Relaxed structures from a DFT study of B on Si's site next to interstitial C in SiC (P63mc); 4H polytype, on the Si site with 4 C at 1.88 to 1.89 Å

They can include metastable forms, forms that only their symmetry keeps from distorting, and reference structures, such as a clean host or a free molecule. Many lattices were held, and may come from another functional. Learned potentials proposed many of the starting structures, and made any amorphous part.

A supercell with the defect (1 B, 81 C and 79 Si atoms, charge +1), relaxed in r2SCAN:
161
Lattice="-6.1558 10.6622 0 7.6948 -2.6655 -10.0772 -12.3116 -5.3311 0" pbc="T T T"
Si -3.078 -5.337 -10.075
Si 0.005 -5.346 -10.067
Si -4.619 -2.67 -10.075
Si -1.528 -2.68 -10.061
Si 1.542 -2.671 -10.073
Si -9.232 0.013 -10.065
Si 0.014 -0.004 -10.063
Si -7.7 2.656 -10.063
Si -1.537 2.67 -10.072
Si 1.539 2.676 -10.07
C -6.187 -5.311 -8.218
C -3.087 -5.335 -8.184
C -7.706 -2.651 -8.194
C -4.622 -2.665 -8.19
C -1.546 -2.671 -8.179
C 1.525 -2.663 -8.188
C 4.584 -2.646 -8.217
C -9.239 0.027 -8.156
C -6.151 0.003 -8.198
C -3.078 0 -8.192
C -0.006 0.005 -8.182
C 3.06 0.014 -8.193
C -10.794 2.678 -8.188
C -7.714 2.656 -8.154
C -4.619 2.657 -8.2
C -1.542 2.674 -8.186
C 1.531 2.683 -8.182
C -6.163 5.322 -8.18
C -3.083 5.332 -8.191
C -0.006 5.341 -8.189
Si -4.658 -6.19 -7.613
Si -3.088 -3.559 -7.554
Si -0.008 -3.56 -7.553
Si -6.171 -3.539 -7.569
Si -7.695 -0.878 -7.559
Si -4.615 -0.888 -7.56
Si -1.543 -0.89 -7.555
Si 1.528 -0.885 -7.556
Si 4.59 -0.872 -7.577
Si -6.154 1.773 -7.557
Si -3.077 1.778 -7.56
Si -0.005 1.785 -7.555
Si 3.067 1.79 -7.559
Si -4.62 4.436 -7.561
Si -1.544 4.453 -7.557
Si -3.099 7.111 -7.568
Si -0.047 7.129 -7.615
Si -9.272 1.8 -7.504
Si -7.703 4.435 -7.547
Si 1.536 4.458 -7.548
C -7.742 -6.192 -5.679
C -3.099 -3.59 -5.659
C -9.247 -3.536 -5.663
C -6.174 -3.529 -5.674
C -10.763 -0.858 -5.651
C -7.679 -0.89 -5.662
C -4.607 -0.894 -5.665
C -1.548 -0.897 -5.662
C 1.519 -0.884 -5.663
C -6.131 1.764 -5.661
C -3.065 1.784 -5.665
C -0.003 1.787 -5.661
C -12.393 1.871 -5.733
C -4.619 4.439 -5.665
C -10.893 4.462 -5.733
C -1.524 4.478 -5.66
C -6.175 7.1 -5.66
C -3.119 7.113 -5.674
C -7.707 4.415 -5.65
C -9.21 1.765 -5.468
B -11.3 2.968 -5.457
Si -6.219 -5.288 -5.062
Si -1.616 8.03 -5.064
Si -10.781 -2.654 -5.034
Si -7.701 -2.666 -5.036
Si -4.621 -2.671 -5.04
Si -1.556 -2.681 -5.039
Si -9.196 -0.07 -4.978
Si -6.136 -0.011 -5.032
Si -3.073 0.002 -5.039
Si -0.012 0.003 -5.039
Si 3.046 0.017 -5.042
Si -12.294 0.06 -5.045
Si -7.605 2.665 -4.978
Si -4.596 2.667 -5.037
Si -1.53 2.687 -5.039
Si -9.27 5.282 -5.044
Si -6.159 5.327 -5.034
Si -3.083 5.342 -5.041
Si -4.644 8.001 -5.039
C -10.258 2.368 -4.637
C -9.235 -5.333 -3.152
C -4.611 -2.679 -3.153
C -12.288 0.02 -3.152
C -3.072 -0.002 -3.152
C -0.001 -0.002 -3.15
C -10.596 2.562 -3.21
C -13.843 2.662 -3.177
C -4.596 2.665 -3.151
C -1.53 2.674 -3.152
C -12.299 5.317 -3.176
C -9.236 5.297 -3.153
C -3.073 5.338 -3.152
C -7.696 7.988 -3.151
C -4.615 7.999 -3.151
C -10.767 -2.668 -3.145
C -7.681 -2.69 -3.145
C -9.193 -0.053 -3.112
C -6.139 -0.015 -3.147
C -7.631 2.652 -3.113
C -6.148 5.328 -3.145
Si -12.274 3.528 -2.592
Si -7.69 -4.465 -2.515
Si -10.774 -4.449 -2.516
Si -12.303 -1.775 -2.523
Si -9.214 -1.82 -2.494
Si -6.145 -1.794 -2.514
Si -3.075 -1.781 -2.522
Si -10.72 0.807 -2.478
Si -13.842 0.89 -2.525
Si -7.66 0.866 -2.494
Si -4.606 0.887 -2.521
Si -1.535 0.891 -2.523
Si -9.138 3.547 -2.479
Si -15.385 3.556 -2.52
Si -6.113 3.558 -2.497
Si -3.067 3.56 -2.523
Si -10.766 6.206 -2.524
Si -7.691 6.213 -2.522
Si -4.612 6.227 -2.515
Si -6.156 8.883 -2.519
C -12.28 3.532 -0.677
C -10.771 -4.448 -0.62
C -12.308 -1.776 -0.628
C -9.227 -1.794 -0.607
C -6.156 -1.784 -0.62
C -13.846 0.887 -0.631
C -10.76 0.875 -0.61
C -7.689 0.883 -0.609
C -4.624 0.895 -0.631
C -1.541 0.893 -0.629
C -15.382 3.552 -0.623
C -9.219 3.55 -0.611
C -6.148 3.563 -0.611
C -3.083 3.564 -0.633
C -13.849 6.202 -0.617
C -10.769 6.214 -0.631
C -7.696 6.22 -0.627
C -4.618 6.233 -0.616
C -9.236 8.886 -0.628
C -6.155 8.886 -0.623
Si -3.089 0.008 -0.02
Si -0.002 0 -0.009
Si -13.837 2.662 -0.017
Si -10.76 2.657 0
Si -4.617 2.672 0
Si -1.55 2.675 -0.021
Si -12.302 5.316 -0.016
Si -3.081 5.339 -0.004
Si -10.772 7.993 -0.003
Si -7.697 7.999 -0.006
